Relaxed structures from a DFT study of an O vacancy near the interface of amorphous Al2O3 on amorphous InGaZn4O7

They can include metastable forms and reference structures, such as a clean host or a free molecule. Learned potentials proposed many of the starting structures, and made any amorphous part.

A periodic cell (Al52Ga11In11O154Zn44, charge +2), relaxed in r2SCAN:
272
Lattice="11 0 0 0 11 0 0 0 25.5228" pbc="T T T"
O 8.447 7.543 0.044
Zn 0.4 0.991 0.128
Zn 2.421 6.763 0.095
Al 3.686 1.326 0.159
Al 10.668 4.418 0.207
O 2.302 0.296 0.316
O 5.544 4.229 0.429
Zn 4.833 8.353 0.356
Ga 6.75 0.52 0.511
O 7.431 9.84 0.529
In 7.424 5.618 0.606
Zn 3.341 4.039 0.675
O 3.037 8.701 0.77
Zn 10.204 7.242 0.876
Zn 8.665 2.288 1.53
O 5.944 7.228 1.466
O 2.848 5.599 1.616
O 3.942 2.087 1.743
O 10.438 1.505 1.827
O 10.824 4.421 1.999
O 6.88 1.366 2.125
O 7.786 3.95 2.119
In 7.696 8.409 2.145
O 0.653 7.56 2.153
O 8.73 6.539 2.343
In 5.76 3.226 2.442
Zn 4.386 6.497 2.482
Zn 1.216 5.715 2.643
Zn 2.24 8.839 2.625
Zn 10.702 10.886 2.874
Ga 2.986 0.968 3.047
O 9.479 9.353 2.981
Zn 0.314 2.787 3.13
O 1.645 10.645 3.088
O 4.837 4.888 3.429
O 3.715 7.934 3.631
O 6.888 9.562 3.637
In 8.939 4.856 3.652
Zn 10.486 7.803 3.744
O 4.387 0.032 3.753
O 2.136 2.465 3.784
Zn 6.313 0.603 3.851
O 5.541 2.478 4.443
Zn 5.177 8.994 4.442
O 1.884 5.494 4.489
Ga 8.607 10.016 4.616
O 10.208 3.406 4.666
O 10.263 0.158 4.826
In 3.332 3.885 4.759
Zn 5.694 5.783 4.946
O 9.909 6.303 5.005
O 0.926 8.395 4.957
Zn 2.584 7.307 5.135
O 7.545 5.049 5.279
Zn 1.011 10.346 5.323
O 7.64 0.418 5.364
O 6.358 7.426 5.6
Zn 4.33 0.621 5.652
In 0.33 4.845 5.793
O 8.958 8.628 5.761
Zn 9.439 1.552 5.947
Ga 8.128 6.882 5.956
O 2.49 0.312 6.156
In 6.474 3.256 6.211
O 4.63 4.64 6.154
O 4.998 9.801 6.199
O 1.843 3.609 6.653
In 10.737 8.004 6.749
O 3.31 7.733 6.855
Zn 6.612 10.809 6.927
Zn 1.56 1.672 7.047
O 5.424 1.478 7.057
O 8.236 2.485 7.137
Zn 5.399 8.187 7.272
O 0.593 6.188 7.445
O 0.836 9.586 7.439
Zn 2.94 9.648 7.361
O 10.742 1.512 7.591
O 8.81 6.963 7.751
Zn 4.71 5.115 8.036
O 6.283 4.041 8.233
Zn 2.39 6.813 8.241
O 6.743 9.579 8.401
Zn 9.745 2.894 8.542
Ga 2.003 3.858 8.525
O 5.633 6.759 8.549
Zn 4.268 1.21 8.589
Zn 0.106 10.888 8.659
Zn 7.034 2.348 8.794
O 2.596 2.144 8.893
Zn 7.315 5.632 8.903
O 3.885 10.327 8.936
Zn 10.267 5.743 8.974
O 3.133 5.142 9.153
In 8.34 8.546 9.237
O 8.818 4.488 9.334
O 0.418 4.021 9.406
O 9.567 10.163 9.671
O 5.736 1.389 9.942
O 2.377 7.757 9.856
O 8.602 2.053 10.062
Zn 5.706 10.239 10.073
O 10.455 7.176 10.256
O 1.197 10.995 10.279
Zn 5.531 7.29 10.402
O 7.546 7.065 10.451
In 2.872 9.628 10.696
Ga 8.603 0.383 10.806
In 2.186 1.716 10.987
Ga 8.457 3.686 11.1
Ga 1.101 7.284 11.057
Zn 3.491 5.116 11.231
O 6.635 3.917 11.33
O 4.79 8.855 11.255
O 7.261 10.272 11.27
Ga 5.451 2.483 11.383
Zn 0.443 4.411 11.366
Zn 10.821 10.003 11.425
O 3.75 3.196 11.54
Zn 9.014 6.948 11.748
O 3.517 0.33 11.826
O 9.64 4.946 11.826
O 4.962 6.143 11.944
O 1.726 5.783 12.037
O 1.224 8.826 12.055
O 9.786 0.426 12.199
O 0.761 2.683 12.163
O 9.438 8.646 12.651
Zn 6.502 5.317 12.75
O 8.482 2.646 12.858
Zn 4.764 7.843 12.977
Zn 7.788 9.584 13.003
O 5.677 1.628 13.121
Ga 10.214 1.996 13.126
Al 4.157 0.54 13.425
O 8.031 6.225 13.605
Zn 0.047 8.573 13.693
Zn 9.687 5.265 13.776
O 3.037 7.529 13.86
Zn 4.351 3.28 14.004
Al 2.027 6.074 13.986
Ga 7.15 2.438 14.096
Zn 1.621 2.686 14.122
O 6.367 8.296 14.114
O 2.772 4.443 14.201
O 0.239 6.647 14.211
O 3.249 1.672 14.326
O 6.234 4.088 14.321
O 4.263 9.98 14.329
O 0.261 1.236 14.384
O 10.512 3.702 14.388
O 7.249 10.622 14.589
Al 2.898 8.91 14.928
O 1.272 9.602 14.853
Al 7.612 7.297 14.966
Al 5.829 9.735 15.224
Al 0.403 10.993 15.529
O 7.82 1.896 15.755
O 9.082 7.822 15.819
Al 8.169 0.191 15.948
O 9.748 10.422 15.946
Al 5.941 4.761 16.045
O 4.418 5.721 15.995
O 1.859 6.011 15.969
Al 0.205 6.682 16.032
O 4.639 3.271 16.126
Al 10.754 3.758 16.1
Al 3.004 4.466 16.098
O 1.512 3.286 16.212
O 6.935 6.345 16.286
O 5.363 0.16 16.531
O 10.114 5.402 16.598
O 3.236 8.394 16.577
O 6.404 8.889 16.695
Al 9.763 8.959 16.941
O 0.913 0.548 17.041
Al 4.87 1.794 17.04
O 7.397 4.123 17.032
O 0.345 8.155 17.056
O 9.872 2.839 17.255
Al 1.639 2.012 17.443
Al 3.581 6.513 17.379
Al 7.996 2.501 17.54
Al 8.529 5.387 17.527
O 7.779 0.047 17.717
Al 6.483 7.47 17.819
Al 1.935 8.598 17.783
O 3.312 1.576 17.886
O 3.144 4.724 17.902
Al 6.125 10.245 17.924
O 6.158 2.299 18.221
O 5.066 6.599 18.463
O 7.846 6.632 18.631
O 2.467 7.169 18.6
O 9.486 9.389 18.664
O 2.177 10.03 18.735
O 1.126 2.942 18.849
Al 3.297 0.325 19.122
O 8.829 1.894 19.147
Al 10.242 3.076 19.107
O 9.171 4.551 19.11
O 6.059 8.864 19.089
Al 8.992 0.124 19.249
O 5.041 0.082 19.277
Al 2.474 4.116 19.368
Al 5.728 3.155 19.675
Al 10.008 8.339 19.984
O 0.731 8.356 20.042
O 6.446 4.731 20.066
O 1.251 5.26 20.096
Al 5.205 5.996 20.119
O 3.936 3.201 20.188
Al 8.178 5.573 20.182
Al 2.097 6.957 20.307
Al 1.181 10.132 20.299
O 10.646 0.275 20.35
Al 5.021 8.732 20.526
O 7.723 10.836 20.538
O 9.42 6.833 20.586
O 2.477 0.437 20.666
Al 6.058 0.392 20.705
O 3.598 5.744 20.746
O 10.713 3.063 20.934
O 3.283 8.473 20.889
O 5.984 2.096 21.105
O 5.905 7.272 21.186
Al 0.613 4.472 21.5
O 9.501 9.097 21.52
O 5.401 10.044 21.702
Al 10.553 1.495 21.779
Al 4.457 2.724 21.891
Al 8.125 10.075 22.081
O 8.195 5.556 22.178
O 1.756 6.718 22.209
Al 8.982 7.285 22.25
O 1.235 9.813 22.162
Al 2.47 0.293 22.418
O 2.077 4.015 22.469
Al 3.281 5.52 22.567
O 4.034 1.21 22.715
Al 2.742 8.335 22.656
O 1.113 1.457 22.848
O 9.085 2.635 22.834
O 4.771 4.223 22.77
O 10.698 5.166 22.848
O 9.57 0.116 22.906
O 7.651 8.38 22.943
O 4.095 7.196 23.03
Al 5.831 7.421 23.005
Al 10.732 9.605 23.131
O 7.059 0.124 23.206
Al 9.096 4.396 23.191
O 10.249 7.828 23.409
Al 5.117 10.643 23.448
O 3.278 9.986 23.548
Al 8.368 1.279 23.648
Al 0.551 6.674 23.6
Al 1.7 2.885 23.785
O 6.288 6.183 24.229
O 1.731 8.042 24.22
O 5.697 8.905 24.244
Al 5.075 4.907 24.38
O 3.345 5.384 24.503
Al 7.448 8.704 24.721
O 3.12 2.706 24.795
O 0.313 10.175 24.762
O 0.429 3.002 25.008
O 9.018 4.587 24.998
O 5.13 0.462 25.135
Al 2.064 9.672 25.056
O 8.1 1.567 25.311
O 0.418 5.987 25.283

A periodic cell (Al52Ga11In11O154Zn44, charge +2), relaxed in r2SCAN:
272
Lattice="11 0 0 0 11 0 0 0 25.5228" pbc="T T T"
O 8.597 7.726 0.04
Al 3.621 1.277 0.08
Zn 2.564 6.731 0.065
Al 10.695 4.514 0.256
Zn 4.987 8.514 0.319
Zn 0.56 1.246 0.38
O 5.47 4.156 0.452
Zn 10.547 7.903 0.473
Ga 6.608 0.541 0.591
In 7.535 5.729 0.589
O 7.267 9.861 0.598
Zn 3.363 4.014 0.67
O 3.127 8.738 0.699
Zn 8.606 2.324 1.442
O 5.941 7.247 1.415
O 2.856 5.593 1.605
O 3.851 1.997 1.685
O 10.377 1.557 1.859
O 10.814 4.472 2.043
O 7.783 3.972 2.071
O 0.688 7.679 2.092
In 7.691 8.429 2.13
O 6.83 1.412 2.161
In 5.755 3.283 2.433
Zn 4.405 6.539 2.432
O 8.55 6.539 2.4
Zn 1.195 5.818 2.576
Zn 2.283 8.899 2.556
O 1.653 10.734 2.804
Zn 10.714 10.893 2.894
O 9.464 9.386 2.98
Ga 2.979 1.01 3.077
Zn 0.284 2.849 3.173
O 4.81 4.931 3.421
In 8.889 4.881 3.644
Zn 10.475 7.806 3.649
O 3.708 7.971 3.599
O 6.874 9.594 3.637
O 4.355 0.057 3.799
O 2.113 2.502 3.801
Zn 6.28 0.643 3.887
O 5.523 2.528 4.424
Zn 5.179 9.001 4.446
O 1.843 5.543 4.455
Ga 8.571 10.028 4.607
O 10.156 3.432 4.69
In 3.302 3.947 4.744
O 10.246 0.19 4.819
Zn 5.673 5.803 4.934
O 0.876 8.44 4.923
O 9.887 6.355 4.983
Zn 2.548 7.365 5.089
O 7.521 5.069 5.295
O 7.628 0.444 5.373
Zn 0.886 10.342 5.473
O 6.321 7.448 5.592
Zn 4.282 0.608 5.688
In 0.305 4.876 5.769
O 8.899 8.67 5.796
Zn 9.402 1.584 5.94
Ga 8.089 6.908 5.939
O 2.433 0.301 6.163
In 6.441 3.276 6.214
O 4.606 4.665 6.152
O 4.985 9.806 6.21
O 1.815 3.636 6.645
In 10.69 7.976 6.706
O 3.264 7.748 6.831
Zn 6.598 10.822 6.931
O 5.392 1.491 7.046
Zn 1.54 1.702 7.041
O 8.205 2.504 7.147
Zn 5.371 8.198 7.274
O 0.561 6.187 7.441
O 0.774 9.566 7.444
Zn 2.912 9.645 7.373
O 10.72 1.51 7.584
O 8.776 6.953 7.739
Zn 4.685 5.133 8.033
O 6.252 4.052 8.241
Zn 2.358 6.821 8.222
O 6.729 9.599 8.412
Zn 9.729 2.894 8.544
Ga 1.981 3.874 8.519
O 5.613 6.774 8.546
Zn 4.254 1.219 8.591
Zn 0.073 10.893 8.665
Zn 7.023 2.366 8.802
O 2.579 2.158 8.882
Zn 7.302 5.636 8.89
O 3.863 10.335 8.933
Zn 10.248 5.737 8.978
O 3.109 5.156 9.151
In 8.327 8.543 9.213
O 8.798 4.486 9.339
O 0.401 4.02 9.411
O 9.544 10.158 9.684
O 2.356 7.762 9.84
O 5.723 1.394 9.937
O 8.593 2.051 10.069
Zn 5.695 10.244 10.081
O 10.442 7.17 10.258
O 1.182 10.992 10.27
O 7.537 7.071 10.443
Zn 5.526 7.288 10.404
In 2.857 9.623 10.692
Ga 8.585 0.382 10.818
In 2.176 1.713 10.976
Ga 1.092 7.276 11.05
Ga 8.449 3.683 11.107
Zn 3.487 5.115 11.227
O 6.628 3.913 11.338
O 4.775 8.85 11.252
O 7.231 10.297 11.299
Ga 5.444 2.48 11.385
Zn 0.436 4.401 11.375
Zn 10.807 9.994 11.42
O 3.742 3.194 11.538
Zn 9 6.944 11.745
O 3.509 0.326 11.814
O 9.633 4.942 11.831
O 4.962 6.137 11.946
O 1.722 5.779 12.036
O 1.211 8.818 12.048
O 9.779 0.415 12.202
O 0.753 2.666 12.162
O 9.423 8.634 12.665
Zn 6.498 5.308 12.764
O 8.474 2.637 12.867
Zn 4.765 7.84 12.976
Zn 7.775 9.581 13.011
O 5.671 1.614 13.117
Ga 10.205 1.983 13.129
Al 4.153 0.53 13.412
O 8.031 6.221 13.614
Zn 0.04 8.562 13.69
Zn 9.692 5.265 13.783
O 3.036 7.525 13.858
Zn 4.338 3.266 13.995
Al 2.03 6.069 13.987
Ga 7.144 2.409 14.103
Zn 1.608 2.665 14.121
O 6.361 8.29 14.12
O 2.755 4.429 14.205
O 0.249 6.643 14.225
O 3.237 1.658 14.31
O 6.222 4.061 14.32
O 4.263 9.977 14.322
O 0.231 1.228 14.409
O 10.527 3.695 14.373
O 7.242 10.612 14.603
O 1.262 9.594 14.841
Al 2.892 8.914 14.913
Al 7.614 7.301 14.972
Al 5.819 9.728 15.241
Al 0.389 10.971 15.539
O 7.822 1.866 15.761
O 9.072 7.807 15.872
Al 8.164 0.159 15.971
Al 5.932 4.736 16.038
O 4.414 5.697 15.98
O 1.877 6.012 15.989
Al 0.217 6.678 16.045
O 9.745 10.396 15.988
O 4.619 3.238 16.128
Al 10.759 3.734 16.086
Al 3.005 4.435 16.097
O 1.514 3.258 16.228
O 6.937 6.319 16.27
O 5.351 0.129 16.555
O 10.118 5.383 16.562
O 3.238 8.416 16.565
O 6.414 8.879 16.698
O 0.943 0.505 17.042
O 7.399 4.104 17.009
Al 9.76 8.941 17.005
Al 4.852 1.762 17.051
O 0.352 8.152 17.071
O 9.88 2.81 17.241
Al 3.553 6.498 17.353
Al 1.645 1.976 17.462
Al 7.991 2.488 17.531
Al 8.512 5.404 17.457
O 7.783 0.014 17.743
Al 6.469 7.453 17.803
Al 1.945 8.625 17.77
O 3.311 1.526 17.925
O 3.145 4.706 17.895
Al 6.117 10.235 17.964
O 6.164 2.269 18.195
O 5.054 6.567 18.43
O 7.836 6.613 18.599
O 2.464 7.187 18.587
O 9.521 9.38 18.743
O 2.141 10.001 18.812
O 1.133 2.909 18.875
O 9.199 4.576 19.044
Al 10.241 3.097 19.067
O 6.033 8.817 19.075
Al 3.297 0.288 19.191
O 8.829 1.897 19.154
O 5.053 0.068 19.349
Al 8.971 0.118 19.285
Al 2.509 4.101 19.371
Al 5.73 3.083 19.666
O 6.461 4.668 20.009
O 1.253 5.266 20.03
Al 8.155 5.515 20.111
Al 5.22 5.927 20.066
Al 9.97 8.35 20.128
O 3.941 3.136 20.173
O 0.703 8.302 20.174
Al 2.099 6.935 20.287
O 10.654 0.345 20.407
Al 1.145 10.095 20.401
Al 5.024 8.622 20.511
O 7.72 10.735 20.543
O 2.455 0.372 20.739
O 3.616 5.66 20.689
O 9.222 6.882 20.676
Al 6.079 0.34 20.834
O 10.669 3.191 20.915
O 3.272 8.385 20.901
O 5.991 2.072 21.102
O 5.923 7.165 21.155
Al 0.704 4.509 21.477
O 9.605 9.286 21.591
Al 10.707 1.625 21.675
O 5.403 9.889 21.686
Al 4.457 2.664 21.888
Al 7.999 9.837 22.064
O 8.306 5.18 22.167
O 1.817 6.563 22.188
O 1.106 9.881 22.311
O 2.169 3.93 22.379
Al 8.914 6.879 22.393
Al 2.434 0.243 22.492
Al 3.373 5.432 22.526
O 4.034 1.136 22.71
Al 2.865 8.208 22.665
O 4.824 4.165 22.753
O 6.878 0.23 22.95
O 1.105 1.493 22.854
O 9.324 2.175 22.887
O 10.806 4.977 22.92
O 7.67 8.133 22.856
O 4.206 7.101 23.02
Al 5.94 7.371 23.032
Al 9.248 4.074 23.206
Al 10.598 9.362 23.216
O 10.27 7.564 23.299
Al 5.102 10.575 23.409
O 3.308 9.869 23.492
Al 0.652 6.531 23.594
Al 8.29 0.99 23.724
O 8.94 10.244 23.742
Al 1.724 2.921 23.776
O 6.381 6.072 24.234
O 1.844 7.899 24.151
O 5.865 8.928 24.167
Al 5.123 4.832 24.383
O 3.378 5.316 24.459
Al 7.733 8.972 24.64
O 3.15 2.7 24.749
O 9.071 4.478 24.976
Al 2.041 9.545 24.99
O 0.208 9.591 24.973
O 5.048 0.363 25.132
O 0.516 3.097 25.07
O 7.899 1.588 25.272
O 0.471 6.036 25.305
O 2.159 0.303 25.461

A periodic cell (Al52Ga11In11O154Zn44, charge +1, net moment 1 μB), relaxed in r2SCAN:
272
Lattice="11 0 0 0 11 0 0 0 25.5228" pbc="T T T"
Zn 0.401 0.953 0.124
Zn 2.587 6.8 0.077
O 8.466 7.617 0.126
Al 3.702 1.337 0.16
Al 10.69 4.395 0.208
O 2.352 0.281 0.397
O 5.469 4.165 0.435
Zn 5.114 8.592 0.4
Ga 6.761 0.547 0.486
In 7.363 5.697 0.559
O 7.162 9.787 0.601
Zn 3.327 4.024 0.699
Zn 10.257 7.249 0.841
O 3.216 8.704 0.755
Zn 8.652 2.361 1.447
O 5.997 7.196 1.515
O 2.872 5.613 1.609
O 3.954 2.101 1.748
O 10.411 1.527 1.797
O 10.857 4.401 1.993
O 6.937 1.409 2.099
O 7.78 4.06 2.069
O 0.722 7.602 2.109
In 7.742 8.427 2.139
In 5.774 3.248 2.429
Zn 4.408 6.514 2.461
O 8.934 6.661 2.491
Zn 1.227 5.744 2.601
Zn 2.295 8.852 2.57
Zn 10.709 10.923 2.867
Ga 2.995 0.965 3.015
O 9.493 9.409 2.989
Zn 0.309 2.785 3.126
O 1.654 10.639 3.102
O 4.815 4.888 3.432
O 3.73 7.938 3.634
O 4.407 0.046 3.736
In 8.947 4.884 3.652
Zn 10.46 7.769 3.663
O 6.91 9.563 3.658
Zn 6.35 0.606 3.819
O 2.134 2.453 3.778
O 5.616 2.473 4.412
Zn 5.204 8.982 4.437
O 1.856 5.497 4.475
Ga 8.627 10.018 4.628
O 10.199 3.422 4.65
In 3.305 3.901 4.737
O 10.285 0.176 4.835
Zn 5.681 5.774 4.94
O 0.896 8.38 4.914
O 9.903 6.314 5.101
Zn 2.569 7.316 5.106
O 7.535 5.047 5.261
Zn 1.035 10.331 5.263
O 7.657 0.423 5.374
Zn 4.329 0.606 5.63
O 6.346 7.411 5.609
In 0.319 4.841 5.802
O 8.927 8.65 5.815
Zn 9.432 1.538 5.96
Ga 8.119 6.881 5.964
O 4.617 4.613 6.144
O 2.488 0.296 6.151
In 6.482 3.248 6.194
O 4.993 9.791 6.193
O 1.823 3.597 6.652
In 10.739 7.981 6.697
O 3.29 7.719 6.841
Zn 6.608 10.799 6.912
O 5.414 1.472 7.038
Zn 1.546 1.654 7.032
O 8.24 2.492 7.144
Zn 5.378 8.178 7.268
O 0.835 9.549 7.438
Zn 2.922 9.635 7.351
O 0.586 6.182 7.467
O 10.738 1.496 7.605
O 8.761 6.929 7.771
Zn 4.702 5.105 8.021
O 6.284 4.045 8.216
Zn 2.377 6.808 8.239
O 6.729 9.582 8.402
Ga 1.993 3.842 8.523
O 5.61 6.754 8.55
Zn 4.26 1.195 8.568
Zn 9.744 2.885 8.553
Zn 0.097 10.854 8.645
Zn 7.027 2.352 8.789
O 2.587 2.128 8.887
Zn 7.317 5.635 8.882
O 3.873 10.312 8.928
Zn 10.259 5.737 8.978
O 3.127 5.125 9.145
In 8.326 8.533 9.213
O 8.812 4.479 9.346
O 0.414 4.004 9.416
O 9.551 10.147 9.67
O 5.721 1.389 9.928
O 2.383 7.726 9.871
O 8.589 2.043 10.064
Zn 5.695 10.234 10.07
O 10.449 7.16 10.271
O 1.185 10.975 10.271
Zn 5.521 7.278 10.403
O 7.534 7.066 10.452
In 2.861 9.611 10.686
Ga 8.592 0.373 10.803
In 2.171 1.7 10.979
Ga 8.445 3.678 11.103
Ga 1.096 7.263 11.067
Zn 3.481 5.107 11.222
O 6.621 3.904 11.331
O 4.781 8.845 11.255
O 7.236 10.288 11.281
Ga 5.434 2.471 11.377
Zn 0.431 4.39 11.377
Zn 10.805 9.981 11.416
O 3.732 3.185 11.531
Zn 9 6.942 11.75
O 3.51 0.315 11.812
O 9.63 4.933 11.835
O 4.951 6.132 11.946
O 1.717 5.76 12.043
O 1.212 8.813 12.053
O 9.781 0.413 12.191
O 0.744 2.655 12.166
O 9.421 8.642 12.658
Zn 6.488 5.301 12.755
O 8.469 2.635 12.861
Zn 4.757 7.836 12.978
Zn 7.763 9.579 13.004
O 5.659 1.614 13.113
Ga 10.197 1.976 13.129
Al 4.145 0.52 13.413
O 8.017 6.217 13.603
Zn 0.035 8.568 13.693
Zn 9.676 5.257 13.783
O 3.024 7.51 13.855
Zn 4.323 3.259 14.006
Al 2.014 6.052 13.999
Ga 7.131 2.419 14.093
Zn 1.592 2.656 14.137
O 6.363 8.307 14.108
O 2.729 4.405 14.209
O 0.229 6.643 14.208
O 3.222 1.645 14.304
O 6.206 4.066 14.316
O 4.255 9.967 14.328
O 0.217 1.224 14.414
O 10.515 3.699 14.394
O 7.225 10.639 14.581
O 1.268 9.602 14.843
Al 2.887 8.894 14.919
Al 7.596 7.293 14.964
Al 5.82 9.741 15.242
Al 0.386 10.972 15.55
O 7.825 1.89 15.743
O 9.084 7.777 15.826
Al 8.158 0.181 15.945
O 9.727 10.389 15.946
Al 5.915 4.758 16.036
O 4.365 5.674 15.977
O 1.831 5.985 15.972
Al 0.183 6.683 16.03
O 4.603 3.237 16.116
Al 10.751 3.747 16.109
Al 2.975 4.416 16.11
O 6.843 6.36 16.239
O 1.492 3.24 16.251
O 5.336 0.141 16.55
O 10.114 5.391 16.603
O 3.227 8.358 16.558
O 6.459 8.914 16.696
O 7.406 4.136 16.996
O 0.344 8.163 17.044
Al 9.742 8.93 16.956
O 0.899 0.515 17.065
Al 4.843 1.777 17.053
O 9.852 2.852 17.27
Al 3.534 6.476 17.361
Al 1.613 1.978 17.509
Al 7.972 2.497 17.526
Al 8.54 5.374 17.536
O 7.768 0.079 17.711
Al 6.426 7.462 17.79
Al 1.941 8.587 17.775
O 3.298 1.548 17.918
O 3.099 4.691 17.91
Al 6.119 10.26 17.966
O 6.153 2.328 18.178
O 5.027 6.548 18.416
O 7.798 6.623 18.578
O 2.433 7.141 18.592
O 9.454 9.392 18.659
O 2.27 9.982 18.749
O 1.094 2.921 18.918
Al 10.199 3.104 19.116
O 9.164 4.593 19.128
O 5.936 8.834 19.051
Al 8.967 0.123 19.218
Al 3.367 0.301 19.164
O 8.821 1.899 19.155
O 5.121 0.148 19.326
Al 2.47 4.135 19.417
Al 5.719 3.134 19.658
O 6.418 4.721 20.024
O 0.711 8.319 20.045
O 1.18 5.255 20.107
Al 5.16 5.967 20.079
Al 9.99 8.47 20.062
O 10.778 0.198 20.206
O 3.921 3.162 20.177
Al 8.126 5.629 20.156
Al 2.049 6.939 20.305
Al 1.287 10.023 20.336
Al 4.982 8.691 20.548
O 7.761 10.768 20.527
O 9.296 6.978 20.554
O 2.515 0.368 20.698
O 3.541 5.681 20.699
Al 6.13 0.364 20.855
O 3.213 8.439 20.901
O 10.61 3.071 20.995
O 6.002 2.121 21.091
O 5.832 7.215 21.15
Al 10.81 1.405 21.537
Al 0.574 4.46 21.521
O 9.596 9.24 21.633
O 5.303 10.007 21.687
Al 4.456 2.686 21.869
O 8.198 5.526 22.083
O 1.76 6.668 22.235
Al 8.943 7.294 22.242
O 1.198 9.779 22.231
Al 8.39 10.438 22.196
O 9.347 1.04 22.443
O 2.052 3.992 22.445
Al 2.49 0.231 22.452
Al 3.284 5.498 22.552
O 4.025 1.199 22.72
O 4.739 4.187 22.75
Al 2.738 8.303 22.69
O 1.17 1.437 22.789
O 6.886 0.414 22.942
O 10.678 5.091 22.898
O 7.568 8.06 22.947
O 4.115 7.176 23.032
Al 5.885 7.407 23.033
Al 9.01 4.549 23.26
Al 10.639 9.445 23.334
O 10.261 7.658 23.398
Al 5.131 10.634 23.425
Al 8.08 1.659 23.482
Al 0.597 6.591 23.64
O 3.291 9.964 23.579
Al 1.681 2.862 23.762
O 8.941 10.001 23.898
O 6.258 6.074 24.243
O 5.794 8.993 24.165
O 1.748 8.009 24.267
Al 5.034 4.832 24.376
O 3.316 5.342 24.478
Al 7.73 8.902 24.578
O 3.065 2.695 24.812
O 0.425 10.161 24.811
O 0.363 2.957 24.949
O 9.016 4.642 25.044
O 5.139 0.502 25.11
Al 2.159 9.661 25.09
O 8.003 1.685 25.206
O 0.457 5.939 25.312
